Relaxed structures: R-3m Tl2O(0001) on I4122 CdAs2(100)

7 cells of Tl2O(0001) on 2 of CdAs2(100), with [5-4-10] along [01-1]; the film is strained by +1.2% and −0.6% in the plane and −0.1% along its normal. The learned potential PET-MAD placed the film on the substrate, for up to three pairs of terminations. DFT then relaxed up to 6 Å on each side of the interface, with the rest of the substrate held and the rest of the film rigid, and the same atoms of each slab alone.

The interface (48 As, 24 Cd, 28 O and 56 Tl atoms), relaxed in r2SCAN+rVV10:
156
Lattice="4.7008 7.9968 0 -4.7008 7.9968 0 0 0 61.44" pbc="T T F"
Cd 0.081 0.507 6.713
Cd 0.081 8.504 6.713
As -2.71 10.205 6.802
As 1.991 10.205 6.802
As 0.592 3.607 8.24
As 0.592 11.603 8.24
As -1.85 8.545 8.413
As 2.851 8.545 8.413
As -0.537 2.097 9.809
As -0.538 10.094 9.809
Cd 2.3 4.062 10.228
Cd 2.3 12.059 10.228
Cd -3.612 8.087 10.491
Cd 1.089 8.087 10.491
As -0.594 5.995 10.852
As -0.594 13.991 10.852
As 0.588 4.482 12.35
As -1.763 7.513 12.35
As 2.938 7.513 12.35
As 0.588 12.479 12.35
As -2.938 5.998 13.866
As 1.763 5.998 13.866
Cd 0 0 14.349
Cd -1.175 3.998 14.349
Cd 0 7.997 14.349
Cd -1.175 11.995 14.349
As -2.938 9.996 14.833
As 1.763 9.996 14.833
As 0.588 3.514 16.349
As -1.763 8.481 16.349
As 2.938 8.481 16.349
As 0.588 11.511 16.349
As -0.588 1.999 17.864
As -0.588 9.996 17.864
Cd -2.35 3.998 18.348
Cd 2.35 3.998 18.348
Cd -3.526 7.997 18.348
Cd 1.175 7.997 18.348
As -0.588 5.998 18.832
As -0.588 13.994 18.832
As 0.588 4.482 20.347
As -1.763 7.513 20.347
As 2.938 7.513 20.347
As 0.588 12.479 20.347
As -2.938 5.998 21.862
As 1.763 5.998 21.862
Cd 0 0 22.346
Cd -1.175 3.998 22.346
Cd 0 7.997 22.346
Cd -1.175 11.995 22.346
As -2.938 9.996 22.83
As 1.763 9.996 22.83
As 0.588 3.514 24.345
As -1.763 8.481 24.345
As 2.938 8.481 24.345
As 0.588 11.511 24.345
As -0.586 1.994 25.86
As -0.576 9.987 25.86
Cd -2.299 4.072 26.226
Cd -2.282 12.071 26.2
Cd 1.237 8.044 26.48
Cd -3.472 8.059 26.47
As -0.624 6.052 26.864
As -0.638 14.063 26.858
As 0.61 4.443 28.28
As 0.636 12.525 28.301
As -1.706 7.63 28.417
As 2.965 7.57 28.457
As 1.646 6.059 29.817
As -3.106 6.22 29.802
Cd -1.237 4.428 30.11
Cd -1.204 12.203 30.136
Tl 0.309 1.247 32.533
Tl 1.7 8.087 32.532
Tl -1.582 7.023 32.555
Tl -1.067 10.447 32.597
Tl 0.923 4.628 32.717
Tl 2.339 11.448 32.694
Tl -0.321 13.841 32.662
O -2.964 5.414 34.017
O -2.323 9.002 34.024
O 0.842 10.137 34.045
O 3.786 7.702 34.141
O -1.772 12.226 34.143
O 0.458 6.573 34.169
O -0.477 3.065 34.271
Tl -1.039 5.059 35.65
Tl -3.642 7.343 35.576
Tl -0.337 8.494 35.583
Tl 2.975 9.548 35.648
Tl -3.051 10.732 35.645
Tl 0.303 11.933 35.622
Tl 2.359 6.179 35.658
Tl -0.309 3.12 38.973
Tl -2.995 5.405 38.973
Tl 0.363 6.548 38.973
Tl 3.721 7.69 38.973
Tl -2.323 8.832 38.973
Tl 1.034 9.975 38.973
Tl -1.652 12.26 38.973
O -0.978 5.024 40.486
O 2.379 6.166 40.486
O -3.665 7.309 40.486
O -0.307 8.451 40.486
O 3.051 9.593 40.486
O -2.993 10.736 40.486
O 0.365 11.878 40.486
Tl 0.365 1.216 41.992
Tl 1.036 4.644 41.992
Tl -1.65 6.928 41.992
Tl 1.708 8.071 41.992
Tl -0.978 10.356 41.992
Tl 2.379 11.498 41.992
Tl -0.307 13.783 41.992
Tl -0.311 3.122 45.341
Tl -2.998 5.406 45.341
Tl 0.36 6.549 45.341
Tl 3.718 7.691 45.341
Tl -2.326 8.834 45.341
Tl 1.032 9.976 45.341
Tl -1.654 12.261 45.341
O -0.983 5.026 46.849
O 2.375 6.169 46.849
O -3.669 7.311 46.849
O -0.312 8.454 46.849
O 3.046 9.596 46.849
O -2.998 10.738 46.849
O 0.36 11.881 46.849
Tl 0.361 1.218 48.36
Tl 1.033 4.645 48.36
Tl -1.653 6.93 48.36
Tl 1.705 8.072 48.36
Tl -0.982 10.357 48.36
Tl 2.376 11.499 48.36
Tl -0.31 13.784 48.36
Tl -0.983 5.027 51.698
Tl 2.375 6.169 51.698
Tl -3.669 7.311 51.698
Tl -0.311 8.454 51.698
Tl 3.047 9.596 51.698
Tl -2.997 10.739 51.698
Tl 0.36 11.881 51.698
O 0.354 1.215 53.211
O 1.026 4.642 53.211
O -1.66 6.927 53.211
O 1.697 8.069 53.211
O -0.989 10.354 53.211
O 2.369 11.496 53.211
O -0.317 13.781 53.211
Tl -0.308 3.118 54.715
Tl -2.994 5.403 54.715
Tl 0.364 6.546 54.715
Tl 3.721 7.688 54.715
Tl -2.322 8.83 54.715
Tl 1.035 9.973 54.715
Tl -1.651 12.258 54.715

The strained slab of R-3m Tl2O(0001) alone (28 O and 56 Tl atoms), relaxed in r2SCAN+rVV10:
84
Lattice="4.7008 7.9968 0 -4.7008 7.9968 0 0 0 35.84" pbc="T T F"
Tl 0.304 1.202 6.872
Tl 0.977 4.629 6.872
Tl -1.711 6.913 6.871
Tl 1.646 8.056 6.869
Tl -1.038 10.341 6.871
Tl 2.32 11.483 6.871
Tl -0.367 13.768 6.872
O -0.367 3.102 8.378
O -3.054 5.385 8.377
O 0.303 6.527 8.377
O 3.661 7.67 8.378
O -2.382 8.812 8.377
O 0.975 9.954 8.378
O -1.71 12.24 8.377
Tl -1.035 5.006 9.889
Tl 2.323 6.148 9.889
Tl -3.721 7.29 9.889
Tl -0.363 8.434 9.889
Tl 2.994 9.577 9.888
Tl -3.049 10.718 9.889
Tl 0.308 11.861 9.888
Tl -0.365 3.1 13.228
Tl -3.051 5.385 13.228
Tl 0.307 6.527 13.228
Tl 3.665 7.67 13.228
Tl -2.379 8.812 13.228
Tl 0.978 9.954 13.228
Tl -1.708 12.239 13.228
O -1.034 5.003 14.741
O 2.323 6.146 14.741
O -3.721 7.288 14.741
O -0.363 8.431 14.741
O 2.995 9.573 14.741
O -3.049 10.716 14.741
O 0.309 11.858 14.741
Tl 0.309 1.196 16.247
Tl 0.98 4.623 16.247
Tl -1.706 6.908 16.247
Tl 1.652 8.051 16.247
Tl -1.034 10.335 16.247
Tl 2.323 11.478 16.247
Tl -0.363 13.763 16.247
Tl -0.367 3.101 19.597
Tl -3.054 5.386 19.597
Tl 0.304 6.528 19.597
Tl 3.662 7.671 19.597
Tl -2.382 8.813 19.597
Tl 0.976 9.956 19.597
Tl -1.71 12.24 19.597
O -1.039 5.006 21.104
O 2.319 6.149 21.104
O -3.725 7.291 21.104
O -0.368 8.433 21.104
O 2.99 9.576 21.104
O -3.054 10.718 21.104
O 0.304 11.861 21.104
Tl 0.306 1.197 22.616
Tl 0.977 4.625 22.616
Tl -1.709 6.909 22.616
Tl 1.649 8.052 22.616
Tl -1.038 10.336 22.616
Tl 2.32 11.479 22.616
Tl -0.366 13.764 22.616
Tl -1.039 5.006 25.954
Tl 2.319 6.149 25.954
Tl -3.725 7.291 25.954
Tl -0.367 8.433 25.954
Tl 2.991 9.576 25.954
Tl -3.053 10.718 25.954
Tl 0.305 11.861 25.954
O 0.298 1.194 27.466
O 0.97 4.622 27.466
O -1.716 6.906 27.466
O 1.641 8.049 27.466
O -1.045 10.334 27.466
O 2.313 11.476 27.466
O -0.373 13.761 27.466
Tl -0.364 3.098 28.971
Tl -3.05 5.383 28.971
Tl 0.308 6.525 28.971
Tl 3.665 7.668 28.971
Tl -2.378 8.81 28.971
Tl 0.979 9.952 28.971
Tl -1.707 12.237 28.971

The interface (48 As, 24 Cd, 28 O and 56 Tl atoms), relaxed in r2SCAN+rVV10:
156
Lattice="4.7008 7.9968 0 -4.7008 7.9968 0 0 0 61.44" pbc="T T F"
Cd 0.081 0.507 6.634
Cd 0.081 8.504 6.634
As -2.71 10.205 6.723
As 1.991 10.205 6.723
As 0.592 3.607 8.161
As 0.592 11.603 8.161
As -1.85 8.545 8.334
As 2.851 8.545 8.334
As -0.537 2.097 9.73
As -0.538 10.094 9.73
Cd 2.3 4.062 10.148
Cd 2.3 12.059 10.148
Cd -3.612 8.087 10.412
Cd 1.089 8.087 10.412
As -0.594 5.995 10.773
As -0.594 13.991 10.773
As 0.588 4.482 12.271
As -1.763 7.513 12.271
As 2.938 7.513 12.271
As 0.588 12.479 12.271
As -2.938 5.998 13.786
As 1.763 5.998 13.786
Cd 0 0 14.27
Cd -1.175 3.998 14.27
Cd 0 7.997 14.27
Cd -1.175 11.995 14.27
As -2.938 9.996 14.754
As 1.763 9.996 14.754
As 0.588 3.514 16.269
As -1.763 8.481 16.269
As 2.938 8.481 16.269
As 0.588 11.511 16.269
As -0.588 1.999 17.785
As -0.588 9.996 17.785
Cd -2.35 3.998 18.269
Cd 2.35 3.998 18.269
Cd -3.526 7.997 18.269
Cd 1.175 7.997 18.269
As -0.588 5.998 18.753
As -0.588 13.994 18.753
As 0.588 4.482 20.268
As -1.763 7.513 20.268
As 2.938 7.513 20.268
As 0.588 12.479 20.268
As -2.938 5.998 21.783
As 1.763 5.998 21.783
Cd 0 0 22.267
Cd -1.175 3.998 22.267
Cd 0 7.997 22.267
Cd -1.175 11.995 22.267
As -2.938 9.996 22.751
As 1.763 9.996 22.751
As 0.588 3.514 24.266
As -1.763 8.481 24.266
As 2.938 8.481 24.266
As 0.588 11.511 24.266
As -0.573 1.989 25.781
As -0.586 9.992 25.78
Cd -2.281 4.07 26.124
Cd -2.298 12.073 26.143
Cd -3.459 8.042 26.399
Cd 1.229 8.061 26.393
As -0.641 6.07 26.782
As -0.617 14.049 26.781
As 0.647 4.542 28.228
As 0.61 12.438 28.199
As 3.008 7.635 28.33
As -1.74 7.569 28.384
As -3.06 6.053 29.741
As 1.608 6.238 29.724
Cd -1.258 12.4 30.01
Cd -1.177 4.234 30.077
Tl -0.923 2.405 32.512
Tl 3.278 6.97 32.463
Tl -2.834 8.03 32.46
Tl 0.467 9.187 32.458
Tl -0.177 5.775 32.598
Tl -2.191 11.397 32.617
Tl 1.078 12.569 32.66
O 1.008 2.095 33.925
O 1.878 5.361 33.92
O 2.532 8.935 33.95
O -1.599 4.165 34.115
O -0.748 7.638 34.074
O 0.606 14.53 34.106
O -0.35 11.015 34.212
Tl -0.169 0.451 35.496
Tl 0.475 3.87 35.54
Tl 1.228 7.284 35.491
Tl -2.182 6.125 35.594
Tl -1.568 9.485 35.578
Tl 1.805 10.667 35.577
Tl -0.885 13.009 35.577
Tl -0.949 2.345 38.932
Tl -0.277 5.772 38.932
Tl 3.08 6.914 38.932
Tl -2.963 8.057 38.932
Tl 0.394 9.199 38.932
Tl -2.292 11.484 38.932
Tl 1.066 12.626 38.932
O 1.066 1.965 40.44
O -1.621 4.25 40.44
O 1.737 5.392 40.44
O -0.949 7.677 40.44
O 2.409 8.819 40.44
O -0.277 11.104 40.44
O 0.394 14.531 40.44
Tl 0.396 3.868 41.952
Tl -2.291 6.153 41.952
Tl 1.067 7.295 41.952
Tl 4.425 8.438 41.952
Tl -1.619 9.58 41.952
Tl 1.739 10.722 41.952
Tl -0.948 13.007 41.952
Tl 1.068 1.963 45.288
Tl -1.618 4.247 45.288
Tl 1.74 5.39 45.288
Tl -0.946 7.675 45.288
Tl 2.412 8.817 45.288
Tl -0.275 11.102 45.288
Tl 0.397 14.529 45.288
O 0.399 3.866 46.802
O -2.288 6.151 46.802
O 1.07 7.293 46.802
O 4.428 8.436 46.802
O -1.616 9.578 46.802
O 1.742 10.72 46.802
O -0.944 13.005 46.802
Tl -0.944 2.344 48.307
Tl -0.273 5.771 48.307
Tl 3.085 6.913 48.307
Tl -2.959 8.056 48.307
Tl 0.399 9.198 48.307
Tl -2.287 11.483 48.307
Tl 1.07 12.625 48.307
Tl 1.036 1.981 51.736
Tl -1.65 4.266 51.736
Tl 1.708 5.408 51.736
Tl -0.978 7.693 51.736
Tl 2.38 8.835 51.736
Tl -0.307 11.12 51.736
Tl 0.365 14.547 51.736
O 0.359 3.882 53.251
O -2.327 6.166 53.251
O 1.03 7.309 53.251
O 4.388 8.451 53.251
O -1.656 9.594 53.251
O 1.702 10.736 53.251
O -0.984 13.021 53.251
Tl -0.974 2.357 54.754
Tl -0.303 5.785 54.754
Tl 3.055 6.927 54.754
Tl -2.989 8.069 54.754
Tl 0.369 9.212 54.754
Tl -2.318 11.497 54.754
Tl 1.04 12.639 54.754

The strained slab of R-3m Tl2O(0001) alone (28 O and 56 Tl atoms), relaxed in r2SCAN+rVV10:
84
Lattice="4.7008 7.9968 0 -4.7008 7.9968 0 0 0 35.84" pbc="T T F"
Tl -0.849 2.3 6.797
Tl -0.177 5.727 6.797
Tl 3.18 6.869 6.797
Tl -2.864 8.012 6.797
Tl 0.494 9.154 6.797
Tl -2.192 11.439 6.797
Tl 1.166 12.581 6.797
O -1.525 4.2 8.308
O 1.832 5.342 8.308
O -0.854 7.627 8.308
O 2.504 8.769 8.308
O -3.54 9.912 8.308
O -0.182 11.054 8.308
O 0.489 14.481 8.308
Tl -0.174 0.389 9.81
Tl 0.497 3.816 9.81
Tl -2.189 6.101 9.81
Tl 1.168 7.244 9.81
Tl -1.518 9.528 9.81
Tl 1.84 10.671 9.81
Tl -0.846 12.956 9.81
Tl -0.899 2.306 13.23
Tl -0.227 5.733 13.23
Tl 3.131 6.876 13.23
Tl -2.913 8.018 13.23
Tl 0.444 9.161 13.23
Tl -2.242 11.445 13.23
Tl 1.116 12.588 13.23
O 1.116 1.926 14.738
O -1.57 4.211 14.738
O 1.787 5.353 14.738
O -0.899 7.638 14.738
O 2.459 8.781 14.738
O -0.227 11.066 14.738
O 0.444 14.493 14.738
Tl -0.226 0.402 16.249
Tl 0.446 3.829 16.249
Tl -2.24 6.114 16.249
Tl 1.117 7.257 16.249
Tl -1.569 9.541 16.249
Tl 1.789 10.684 16.249
Tl -0.897 12.969 16.249
Tl 1.119 1.924 19.586
Tl -1.567 4.209 19.586
Tl 1.79 5.351 19.586
Tl -0.896 7.636 19.586
Tl 2.462 8.779 19.586
Tl -0.224 11.063 19.586
Tl 0.447 14.491 19.586
O -0.223 0.4 21.099
O 0.449 3.828 21.099
O -2.237 6.112 21.099
O 1.121 7.255 21.099
O -1.566 9.54 21.099
O 1.792 10.682 21.099
O -0.894 12.967 21.099
Tl -0.894 2.305 22.605
Tl -0.222 5.732 22.605
Tl 3.135 6.875 22.605
Tl -2.909 8.017 22.605
Tl 0.449 9.16 22.605
Tl -2.237 11.444 22.605
Tl 1.121 12.587 22.605
Tl 1.087 1.942 26.033
Tl -1.599 4.227 26.033
Tl 1.758 5.37 26.033
Tl -0.928 7.654 26.033
Tl 2.43 8.797 26.033
Tl -0.256 11.082 26.033
Tl 0.415 14.509 26.033
O 0.409 3.843 27.548
O -2.277 6.128 27.548
O 1.081 7.27 27.548
O 4.438 8.413 27.548
O -1.606 9.555 27.548
O 1.752 10.698 27.548
O -0.934 12.982 27.548
Tl -0.924 2.319 29.051
Tl -0.253 5.746 29.051
Tl 3.105 6.889 29.051
Tl -2.939 8.031 29.051
Tl 0.419 9.174 29.051
Tl -2.267 11.458 29.051
Tl 1.09 12.601 29.051
